Relaxed structures: P-3m1 La2O3(01-11) on Fddd Sc2S3(001)

4 cells of La2O3(01-11) on 3 of Sc2S3(001), with [1-213] along [100]; the film is strained by +4.8% and +0.4% in the plane and −2.7% along its normal. The learned potential PET-MAD placed the film on the substrate, for up to three pairs of terminations. DFT then relaxed up to 6 Å on each side of the interface, with the rest of the substrate held and the rest of the film rigid, and the same atoms of each slab alone.

The interface (56 La, 84 O, 72 S and 48 Sc atoms), relaxed in r2SCAN+rVV10:
260
Lattice="-4.2809 6.0181 0 -10.5499 -12.0362 0 0 0 56" pbc="T T F"
S -10.721 -7.605 7.51
S -12.572 -4.429 7.514
S -6.202 -4.429 7.514
S -8.631 -1.587 7.51
S -2.26 -1.587 7.51
S -4.112 1.589 7.514
Sc -12.691 -9.023 7.774
Sc -10.602 -3.004 7.774
Sc -4.231 -3.004 7.774
Sc -9.508 -9.026 9.25
Sc -7.418 -3.007 9.25
Sc -5.329 3.011 9.25
Sc -11.646 -6.016 9.286
Sc -5.276 -6.016 9.286
Sc -3.186 0.002 9.286
S -13.748 -7.52 9.38
S -7.378 -7.52 9.38
S -9.549 -4.514 9.379
S -5.288 -1.502 9.38
S -7.459 1.504 9.379
S -1.088 1.504 9.379
S -10.591 -7.589 11.115
S -12.699 -4.445 11.114
S -6.329 -4.445 11.114
S -8.501 -1.571 11.115
S -2.131 -1.571 11.115
S -4.239 1.573 11.114
Sc -10.601 -3.009 11.23
Sc -4.231 -3.009 11.23
Sc -2.141 3.01 11.23
Sc -9.505 -9.027 12.992
Sc -7.415 -3.009 12.992
Sc -5.326 3.009 12.992
S -11.62 -10.465 13.05
S -7.39 -7.589 13.05
S -9.531 -4.447 13.05
S -5.3 -1.571 13.05
S -7.441 1.571 13.05
S -3.211 4.447 13.05
S -10.542 -7.57 14.837
Sc -8.46 -6.018 14.784
S -12.749 -4.467 14.837
S -6.379 -4.466 14.837
S -8.452 -1.552 14.837
S -2.082 -1.552 14.837
Sc -6.371 0 14.784
Sc 0 0 14.784
S -4.289 1.552 14.837
Sc -10.601 -3.009 14.89
Sc -4.23 -3.009 14.89
Sc -2.14 3.009 14.89
S -11.557 -10.554 16.623
S -7.453 -7.501 16.623
S -9.468 -4.535 16.623
S -5.363 -1.483 16.623
S -7.378 1.483 16.623
S -3.273 4.535 16.623
Sc -9.505 -9.027 16.682
Sc -7.415 -3.009 16.682
Sc -5.326 3.009 16.682
Sc -8.46 -6.018 18.505
Sc -6.371 0 18.505
Sc 0 0 18.505
S -10.512 -7.545 18.564
S -12.778 -4.492 18.564
S -6.408 -4.492 18.564
S -8.423 -1.527 18.564
S -2.052 -1.526 18.564
S -4.318 1.527 18.564
Sc -11.646 -6.018 20.297
Sc -5.275 -6.018 20.297
Sc -3.185 0 20.297
Sc -9.505 -9.027 20.403
S -7.423 -7.476 20.35
S -9.497 -4.561 20.35
Sc -7.415 -3.009 20.403
S -5.334 -1.457 20.35
S -7.407 1.457 20.35
S -1.037 1.457 20.35
Sc -5.326 3.009 20.403
S -3.244 4.561 20.35
S -10.575 -7.456 22.137
S -12.716 -4.58 22.137
S -6.345 -4.58 22.137
S -8.486 -1.438 22.137
S -2.115 -1.438 22.137
S -4.255 1.438 22.137
Sc -8.46 -6.018 22.195
Sc -6.371 0 22.195
Sc 0 0 22.195
S -13.706 -7.479 23.967
Sc -11.616 -6.008 23.977
Sc -5.283 -6.023 24.033
Sc -3.203 -0.017 23.973
S -1.1 1.438 23.981
S -7.379 -7.457 24.123
S -9.518 -4.582 24.12
S -5.323 -1.42 24.105
S -7.478 1.434 24.097
S -12.741 -4.483 25.739
S -2.073 -1.579 25.683
Sc -4.268 5.978 25.745
Sc -2.15 3.015 25.765
S -10.656 -7.463 25.868
S -6.336 -4.56 25.944
Sc -10.615 -3.015 25.888
Sc -4.265 -3.043 25.88
S -8.479 -1.541 25.885
S -4.147 1.426 25.887
Sc -8.497 -6.065 25.983
Sc -6.306 0.089 25.96
S -11.529 -10.456 27.433
Sc -11.935 -5.955 27.541
Sc -2.811 -0.15 27.529
Sc -9.476 -0.131 27.649
S -3.275 4.414 27.552
S -9.696 -4.612 27.726
S -5.147 -1.397 27.668
S -7.511 1.563 27.702
S -7.375 -7.543 27.764
O -2.079 -0.754 29.208
O -12.573 -5.493 29.313
O -8.974 -0.7 29.396
La -7.498 -2.442 29.85
La -10.76 -11.424 30.102
La -11.21 -3.855 30.248
La -4.051 -1.169 30.455
La -4.923 2.695 30.56
O -9.563 -8.581 30.713
O -5.842 0.505 30.734
O -2.504 2.008 30.723
La -11.957 -7.842 30.753
O -8.807 -3.977 30.796
O -5.528 -3.013 30.83
La -8.433 -6.322 30.884
La -8.421 1.117 30.931
O -3.733 4.673 31.146
O -10.729 -5.879 31.336
O -2.755 -2.914 31.34
O -6.322 -5.703 31.72
O -7.683 -1.578 32.139
O -10.717 -10.972 32.366
O -11.347 -3.196 32.426
O -3.786 -0.463 32.608
La -9.374 -9.108 33.079
La -9.82 -1.519 33.067
La -6.059 -0.042 33.117
La -2.436 1.418 33.082
O -11.89 -8.116 33.195
O -8.523 -6.61 33.299
La -6.778 -3.769 33.26
O -4.825 2.493 33.323
O -8.396 1.206 33.411
La -10.515 -5.274 33.65
La -3.686 5.121 33.58
La -3.043 -2.446 33.697
O -12.801 -5.133 34.248
O -8.955 -3.545 34.185
O -5.443 -2.126 34.202
O -1.591 -0.639 34.3
O -9.392 -8.554 35.359
O -9.965 -1.032 35.359
O -6.257 0.473 35.359
O -2.55 1.978 35.359
La -11.656 -8.262 35.949
La -7.949 -6.758 35.949
La -8.522 0.765 35.949
La -4.814 2.269 35.949
O -10.428 -5.648 36.251
O -6.721 -4.143 36.251
O -3.013 -2.639 36.251
O -3.586 4.884 36.251
La -12.906 -4.532 36.55
La -9.199 -3.027 36.55
La -5.491 -1.523 36.55
La -1.783 -0.018 36.55
O -10.89 -10.258 37.145
O -11.463 -2.735 37.145
O -7.755 -1.231 37.145
O -4.048 0.274 37.145
O -11.824 -7.694 38.245
O -8.116 -6.189 38.245
O -4.409 -4.685 38.245
O -4.982 2.838 38.245
La -10.381 -5.897 38.836
La -6.673 -4.393 38.836
La -2.965 -2.888 38.836
La -3.539 4.635 38.836
O -12.86 -4.787 39.138
O -9.152 -3.283 39.138
O -5.445 -1.778 39.138
O -1.737 -0.274 39.138
La -11.057 -9.69 39.437
La -7.35 -8.185 39.437
La -7.923 -0.662 39.437
La -4.215 0.842 39.437
O -9.614 -7.893 40.032
O -5.907 -6.388 40.032
O -6.48 1.134 40.032
O -2.772 2.639 40.032
O -10.548 -5.329 41.132
O -6.84 -3.824 41.132
O -3.133 -2.32 41.132
O -3.706 5.203 41.132
La -12.813 -5.037 41.723
La -9.105 -3.532 41.723
La -5.397 -2.028 41.723
La -1.69 -0.523 41.723
O -11.011 -9.945 42.025
O -11.585 -2.422 42.025
O -7.877 -0.918 42.025
O -4.169 0.587 42.025
La -9.782 -7.325 42.324
La -6.074 -5.82 42.324
La -6.647 1.703 42.324
La -2.94 3.207 42.324
O -12.046 -7.032 42.919
O -8.338 -5.528 42.919
O -4.631 -4.023 42.919
O -5.204 3.499 42.919
O -12.942 -4.494 44.007
O -9.234 -2.99 44.007
O -5.527 -1.485 44.007
O -1.819 0.019 44.007
La -10.932 -10.243 44.579
La -11.505 -2.72 44.579
La -7.798 -1.216 44.579
La -4.09 0.289 44.579
O -9.635 -7.602 44.964
O -5.927 -6.098 44.964
O -6.5 1.425 44.964
O -2.792 2.929 44.964
La -12.162 -6.502 45.233
La -8.454 -4.998 45.233
La -4.746 -3.493 45.233
La -5.319 4.029 45.233
O -14.451 -6.186 45.82
O -10.743 -4.681 45.82
O -7.035 -3.177 45.82
O -3.328 -1.672 45.82
O -10.952 -9.697 46.849
O -7.244 -8.193 46.849
O -7.817 -0.67 46.849
O -4.11 0.834 46.849
La -9.515 -7.885 47.429
La -5.807 -6.381 47.429
La -6.381 1.142 47.429
La -2.673 2.646 47.429
O -12.168 -7.072 47.586
O -8.461 -5.568 47.586
O -4.753 -4.063 47.586
O -5.326 3.459 47.586
La -10.161 -11.584 48.061
La -10.734 -4.061 48.061
La -7.026 -2.557 48.061
La -3.319 -1.052 48.061
O -8.725 -9.854 48.578
O -9.298 -2.331 48.578
O -5.59 -0.827 48.578
O -1.883 0.678 48.578

The strained slab of P-3m1 La2O3(01-11) alone (56 La and 84 O atoms), relaxed in r2SCAN+rVV10:
140
Lattice="-4.2809 6.0181 0 -10.5499 -12.0362 0 0 0 32" pbc="T T F"
O -12.701 -5.795 6.524
O -8.993 -4.29 6.524
O -5.286 -2.786 6.524
O -1.578 -1.281 6.524
La -10.696 -11.598 7.07
La -11.269 -4.075 7.07
La -7.561 -2.571 7.07
La -3.854 -1.066 7.07
O -9.255 -8.599 7.522
O -9.828 -1.076 7.522
O -6.12 0.428 7.522
O -2.412 1.933 7.522
La -11.899 -7.774 7.664
La -8.191 -6.27 7.664
La -4.484 -4.765 7.664
La -5.057 2.758 7.664
O -10.464 -5.972 8.261
O -6.756 -4.467 8.261
O -3.049 -2.963 8.261
O -3.622 4.56 8.261
O -10.683 -10.958 9.309
O -11.256 -3.435 9.309
O -7.548 -1.931 9.309
O -3.84 -0.426 9.309
La -9.262 -9.133 9.897
La -9.835 -1.61 9.897
La -6.128 -0.106 9.897
La -2.42 1.399 9.896
O -11.783 -8.038 10.149
O -8.075 -6.533 10.149
O -8.648 0.99 10.149
O -4.941 2.494 10.149
La -10.501 -5.408 10.537
La -6.793 -3.904 10.537
La -3.085 -2.399 10.537
La -3.659 5.123 10.537
O -12.765 -5.141 11.133
O -9.057 -3.636 11.133
O -5.35 -2.132 11.133
O -1.642 -0.627 11.133
O -9.385 -8.587 12.222
O -9.958 -1.064 12.222
O -6.25 0.44 12.222
O -2.543 1.945 12.222
La -11.649 -8.295 12.813
La -7.942 -6.79 12.813
La -8.515 0.732 12.813
La -4.807 2.237 12.813
O -10.421 -5.681 13.115
O -6.713 -4.176 13.115
O -3.006 -2.672 13.115
O -3.579 4.851 13.115
La -12.899 -4.565 13.414
La -9.192 -3.06 13.414
La -5.484 -1.556 13.414
La -1.776 -0.051 13.414
O -10.883 -10.29 14.009
O -11.456 -2.768 14.009
O -7.748 -1.263 14.009
O -4.041 0.241 14.009
O -11.817 -7.726 15.109
O -8.109 -6.222 15.109
O -4.402 -4.717 15.109
O -4.975 2.805 15.109
La -10.374 -5.93 15.7
La -6.666 -4.425 15.7
La -2.958 -2.921 15.7
La -3.532 4.602 15.7
O -12.853 -4.82 16.002
O -9.146 -3.316 16.002
O -5.438 -1.811 16.002
O -1.73 -0.307 16.002
La -11.05 -9.722 16.301
La -7.343 -8.218 16.301
La -7.916 -0.695 16.301
La -4.208 0.809 16.301
O -9.607 -7.925 16.896
O -5.899 -6.421 16.896
O -6.473 1.102 16.896
O -2.765 2.606 16.896
O -10.541 -5.361 17.996
O -6.833 -3.857 17.996
O -3.126 -2.352 17.996
O -3.699 5.17 17.996
La -12.806 -5.069 18.587
La -9.098 -3.565 18.587
La -5.39 -2.06 18.587
La -1.683 -0.556 18.587
O -11.004 -9.978 18.889
O -11.577 -2.455 18.889
O -7.87 -0.95 18.889
O -4.162 0.554 18.889
La -9.775 -7.357 19.188
La -6.067 -5.853 19.188
La -6.64 1.67 19.188
La -2.933 3.174 19.188
O -12.039 -7.065 19.783
O -8.332 -5.56 19.783
O -4.624 -4.056 19.783
O -5.197 3.467 19.783
O -12.935 -4.527 20.871
O -9.227 -3.022 20.871
O -5.519 -1.518 20.871
O -1.812 -0.013 20.871
La -10.925 -10.275 21.443
La -11.498 -2.753 21.443
La -7.79 -1.248 21.443
La -4.083 0.256 21.443
O -9.628 -7.635 21.828
O -5.92 -6.13 21.828
O -6.493 1.392 21.828
O -2.785 2.897 21.828
La -12.155 -6.535 22.096
La -8.447 -5.03 22.096
La -4.739 -3.526 22.096
La -5.312 3.997 22.096
O -14.444 -6.218 22.684
O -10.736 -4.714 22.684
O -7.028 -3.209 22.684
O -3.321 -1.705 22.684
O -10.945 -9.73 23.713
O -7.237 -8.225 23.713
O -7.81 -0.703 23.713
O -4.103 0.802 23.713
La -9.508 -7.918 24.293
La -5.8 -6.414 24.293
La -6.374 1.109 24.293
La -2.666 2.614 24.293
O -12.161 -7.105 24.45
O -8.454 -5.6 24.45
O -4.746 -4.096 24.45
O -5.319 3.427 24.45
La -14.435 -5.598 24.925
La -10.727 -4.094 24.925
La -7.019 -2.589 24.925
La -3.312 -1.085 24.925
O -8.718 -9.887 25.442
O -9.291 -2.364 25.442
O -5.583 -0.859 25.442
O -1.876 0.645 25.442
